Relaxed point defects in Tb2Ge2O7 (P41212)

Each is one defect in a periodic cell, named by the atoms that it adds and removes. Nearby atoms may have rearranged, and its site needn't be the most stable one. Unless it was free, the lattice is the bulk crystal's, which may come from another functional.

One O vacancy (Ge16O55Tb16), relaxed in r2SCAN:
87
Lattice="6.8337 6.8337 0 -6.8337 6.8337 0 0 13.6673 12.4561" pbc="T T T"
O 2.045 8.879 0
O 2.116 5.843 0.588
O -4.715 5.981 0.555
O -0.464 4.522 0.899
O -0.401 11.355 0.885
Ge -4.119 9.199 1.34
Tb -2.582 5.833 1.423
Tb -2.579 12.648 1.425
Ge 0.653 5.764 1.526
O -2.898 10.46 1.52
O 3.884 10.461 1.549
Ge 0.667 12.639 1.505
O -0.538 7.029 1.579
Ge 2.7 9.19 1.618
O -0.558 13.867 1.568
Tb -0.884 9.233 1.664
Tb 5.925 9.237 1.692
O -3.018 7.968 2.11
O 3.818 7.942 2.226
O -5.556 9.271 2.372
O 1.24 9.262 2.555
O 1.349 12.335 3.113
O 1.285 5.44 3.15
O -2.452 12.394 3.675
O 4.365 12.402 3.676
O -1.123 9.816 3.998
O -1.116 16.671 3.991
Tb -2.433 7.699 4.52
Tb -2.414 14.512 4.548
Ge -2.378 10.929 4.606
Ge 4.449 10.933 4.607
O -0.228 7.346 4.711
O -3.633 9.733 4.655
O 3.203 9.722 4.658
Ge 1.051 12.996 4.735
O -0.203 14.201 4.657
Tb 1.024 16.239 4.725
Tb 0.996 9.39 4.795
Ge -5.811 12.973 4.764
O -4.536 14.084 5.334
O 2.3 14.108 5.35
O 0.964 11.524 5.66
O 0.976 18.331 5.688
O -2.082 11.585 6.228
O 4.749 11.582 6.228
O -2.143 14.631 6.796
O 4.664 14.643 6.768
O 0.416 9.131 7.122
O 0.441 15.968 7.106
Tb -4.277 14.663 7.661
Ge -0.671 14.718 7.721
Tb 2.571 14.691 7.731
Ge 6.139 14.69 7.693
O 0.512 20.273 7.745
O 0.534 13.465 7.799
O -3.945 16.87 7.798
O 2.9 16.868 7.802
Ge -2.734 18.116 7.849
Tb 0.844 11.253 7.908
Tb 0.866 18.068 7.936
Ge 4.095 18.123 7.851
O 3.003 12.551 8.465
O 2.982 19.378 8.458
O -1.273 11.216 8.781
O -1.265 18.032 8.78
O -1.332 15.016 9.344
O -1.394 21.786 9.306
O 2.428 21.741 9.902
O 2.438 14.945 10.084
O -5.725 17.486 10.23
O 1.135 17.483 10.346
Ge -4.477 16.368 10.838
Tb -4.43 19.593 10.764
Tb 2.4 19.617 10.792
O 0.2 13.109 10.888
O -3.207 17.551 10.907
O 3.627 17.603 10.936
O 0.196 19.963 10.877
Ge -1.069 21.154 10.931
Ge -1.029 14.334 10.951
Tb -1.001 17.919 11.033
Tb 5.814 17.922 11.031
Ge 2.365 16.382 11.116
O -2.311 20.037 11.557
O 4.521 20.1 11.571
O -0.853 15.786 11.902
O -0.99 22.617 11.868
